Relaxed structures: BaCaZnSb2

One point defect at a time was put into BaCaZnSb2: Zn-on-Ca antisite; Zn vacancy; Sb vacancy (8-fold site). The perfect cell has 30 atoms. Its lattice was held, and the atoms relaxed.

A neutral Zn-on-Ca antisite in BaCaZnSb2 (Cmc21), 30-atom cell, relaxed in r2SCAN:
30
Lattice="-4.6589 0 -7.4133 6.9883 -9.1624 0 -6.9883 -9.1624 0" pbc="T T T"
Sb -4.73 -15.461 -7.281
Sb -7.046 -6.331 -7.346
Sb -2.386 -6.291 -7.269
Zn -0.069 -7.564 -6.653
Zn -9.396 -7.63 -6.606
Zn -4.655 -7.41 -6.288
Ca -7.033 -9.467 -5.462
Ca 2.309 -9.535 -5.395
Ca -2.406 -9.5 -5.291
Sb -2.381 -17.272 -3.785
Ba -4.717 -14.652 -3.803
Ba -0.023 -14.688 -3.783
Sb -0.026 -8.168 -3.74
Sb -4.698 -8.101 -3.69
Ba -2.35 -5.544 -3.705
Sb -2.375 -12.144 -3.637
Sb 2.302 -12.094 -3.559
Sb -7.01 -12.037 -3.572
Zn -0.097 -10.882 -2.859
Zn -2.356 -1.655 -2.881
Zn -4.582 -10.741 -2.783
Ca -7.047 -8.912 -1.707
Ca 2.333 -8.906 -1.687
Zn -1.11 -8.144 -1.339
Ba 2.254 -12.858 -0.081
Ba -2.408 -12.817 -0.131
Sb -4.701 -10.231 -0.083
Sb -0.058 -10.238 -0.09
Ba -0.015 -3.668 -0.095
Sb 4.597 -10.255 -0.015

A neutral Zn-on-Ca antisite in BaCaZnSb2 (Cmc21), 30-atom cell, relaxed in PBEsol:
30
Lattice="-4.6204 0 -7.2841 6.9306 -9.0151 0 -6.9306 -9.0151 0" pbc="T T T"
Sb -0.067 -10.119 -7.28
Sb -4.697 -15.204 -7.158
Sb -6.999 -6.213 -7.216
Sb -2.369 -6.182 -7.152
Zn -9.323 -7.475 -6.476
Zn -0.073 -7.444 -6.533
Zn -4.619 -7.291 -6.183
Ca -6.972 -9.283 -5.362
Ca 2.298 -9.362 -5.31
Ca -2.388 -9.331 -5.202
Sb -2.362 -16.973 -3.687
Ba -0.008 -14.45 -3.726
Ba -4.673 -14.409 -3.738
Sb -0.016 -8.023 -3.686
Ba -2.316 -5.444 -3.656
Sb -2.346 -11.964 -3.59
Sb -4.641 -7.961 -3.57
Sb 2.289 -11.909 -3.512
Sb -6.945 -11.846 -3.522
Zn -0.088 -10.709 -2.823
Zn -4.544 -10.594 -2.755
Zn -2.336 -1.634 -2.822
Ca -6.993 -8.788 -1.672
Ca 2.304 -8.777 -1.656
Zn -1.169 -8.046 -1.333
Ba 2.229 -12.66 -0.09
Ba -2.387 -12.618 -0.139
Sb -4.648 -10.069 -0.069
Sb -0.06 -10.089 -0.061
Ba -0.009 -3.614 -0.1

A neutral Zn vacancy in BaCaZnSb2 (Cmc21), 30-atom cell, relaxed in r2SCAN:
29
Lattice="-4.6589 0 -7.4133 6.9883 -9.1624 0 -6.9883 -9.1624 0" pbc="T T T"
Sb -4.681 -15.517 -7.33
Sb 0.001 -10.274 -7.293
Sb -2.32 -6.369 -7.267
Sb -6.978 -6.293 -7.299
Zn -4.673 -7.563 -6.539
Zn 0.015 -7.604 -6.527
Zn -9.321 -7.504 -6.531
Ca -7.011 -9.458 -5.4
Ca 2.375 -9.452 -5.377
Ca -2.352 -9.411 -5.389
Sb -2.322 -17.112 -3.816
Ba -4.65 -14.602 -3.78
Ba 0 -14.588 -3.756
Sb -4.679 -8.059 -3.74
Sb 0.015 -8.064 -3.707
Ba -2.33 -5.376 -3.721
Sb -6.922 -11.995 -3.537
Sb -2.332 -11.981 -3.533
Sb 2.278 -11.975 -3.49
Zn -4.658 -10.779 -2.859
Zn -0.007 -10.776 -2.86
Ca -7.138 -9.033 -1.769
Ca 2.482 -9.026 -1.759
Ca -2.339 -8.871 -1.704
Sb -4.662 -10.22 -0.069
Sb 0 -10.225 -0.058
Ba -2.331 -12.88 -0.019
Ba 2.312 -12.866 -0.026
Ba 0.016 -3.706 -0.043

A neutral Zn vacancy in BaCaZnSb2 (Cmc21), 30-atom cell, relaxed in PBEsol:
29
Lattice="-4.6204 0 -7.2841 6.9306 -9.0151 0 -6.9306 -9.0151 0" pbc="T T T"
Sb -4.645 -15.263 -7.219
Sb -0.001 -10.148 -7.153
Sb -2.301 -6.263 -7.158
Sb -6.919 -6.184 -7.186
Zn 0.012 -7.484 -6.415
Zn -9.243 -7.382 -6.428
Zn -4.635 -7.437 -6.423
Ca -6.951 -9.283 -5.307
Ca 2.353 -9.275 -5.287
Ca -2.334 -9.244 -5.291
Sb -2.304 -16.812 -3.724
Ba -4.62 -14.348 -3.728
Ba 0.008 -14.333 -3.705
Ba -2.309 -5.289 -3.665
Sb -4.643 -7.909 -3.647
Sb 0.018 -7.916 -3.619
Sb -6.896 -11.797 -3.473
Sb -2.311 -11.802 -3.484
Sb 2.293 -11.776 -3.431
Zn -4.624 -10.61 -2.822
Zn 0 -10.61 -2.818
Ca -7.08 -8.901 -1.733
Ca 2.458 -8.892 -1.721
Ca -2.315 -8.752 -1.673
Sb -4.625 -10.073 -0.053
Ba -2.316 -12.686 -0.029
Ba 2.289 -12.679 -0.027
Sb 0.002 -10.086 -0.037
Ba 0.023 -3.662 -0.04

A neutral Sb vacancy (8-fold site) in BaCaZnSb2 (Cmc21), 30-atom cell, relaxed in r2SCAN:
29
Lattice="-4.6589 0 -7.4133 6.9883 -9.1624 0 -6.9883 -9.1624 0" pbc="T T T"
Sb -9.351 -10.239 -7.411
Sb -4.603 -10.248 -7.408
Ba -4.57 -3.769 -7.365
Sb -4.7 -15.494 -7.227
Sb -6.977 -6.265 -7.19
Sb -2.289 -6.32 -7.223
Zn -0.021 -7.949 -6.831
Zn -9.326 -7.517 -6.578
Zn -4.63 -7.514 -6.511
Ca -6.943 -9.416 -5.391
Ca 2.282 -9.327 -5.387
Ca -2.328 -9.362 -5.335
Sb -2.335 -17.242 -3.725
Ba -4.693 -14.624 -3.731
Ba -0.001 -14.645 -3.69
Sb -4.661 -8.056 -3.683
Sb 0.002 -8.071 -3.71
Ba -2.305 -5.463 -3.725
Sb -2.309 -11.999 -3.579
Sb 2.293 -11.992 -3.544
Zn -2.35 -1.61 -3.478
Sb -0.005 -2.82 -3.425
Zn -4.619 -10.738 -2.794
Zn -0.024 -10.712 -2.794
Ca -7.047 -8.913 -1.683
Ca 2.359 -8.874 -1.675
Ca -2.31 -8.824 -1.642
Ba -2.33 -12.84 -0.095
Ba 2.258 -12.932 -0.002

A neutral Sb vacancy (8-fold site) in BaCaZnSb2 (Cmc21), 30-atom cell, relaxed in PBEsol:
29
Lattice="-4.6204 0 -7.2841 6.9306 -9.0151 0 -6.9306 -9.0151 0" pbc="T T T"
Sb -9.272 -10.09 -7.258
Sb -4.566 -10.097 -7.261
Ba -4.535 -3.721 -7.237
Sb -4.674 -15.236 -7.112
Sb -6.92 -6.155 -7.076
Sb -2.26 -6.211 -7.105
Zn -0.018 -7.795 -6.682
Zn -9.254 -7.387 -6.464
Zn -4.59 -7.387 -6.397
Ca -6.885 -9.251 -5.29
Ca 2.261 -9.185 -5.289
Ca -2.307 -9.209 -5.241
Sb -2.319 -16.933 -3.657
Ba -4.65 -14.377 -3.676
Ba -2.289 -5.364 -3.665
Ba -0.001 -14.405 -3.637
Sb -4.622 -7.908 -3.596
Sb 0.004 -7.914 -3.644
Sb -2.289 -11.822 -3.526
Sb 2.269 -11.817 -3.483
Sb 0.002 -2.791 -3.37
Zn -2.33 -1.583 -3.439
Zn -4.578 -10.572 -2.751
Zn -0.026 -10.545 -2.752
Ca -6.999 -8.796 -1.651
Ca 2.35 -8.757 -1.647
Ca -2.291 -8.698 -1.612
Ba -2.31 -12.637 -0.096
Ba 2.243 -12.735 -0.009
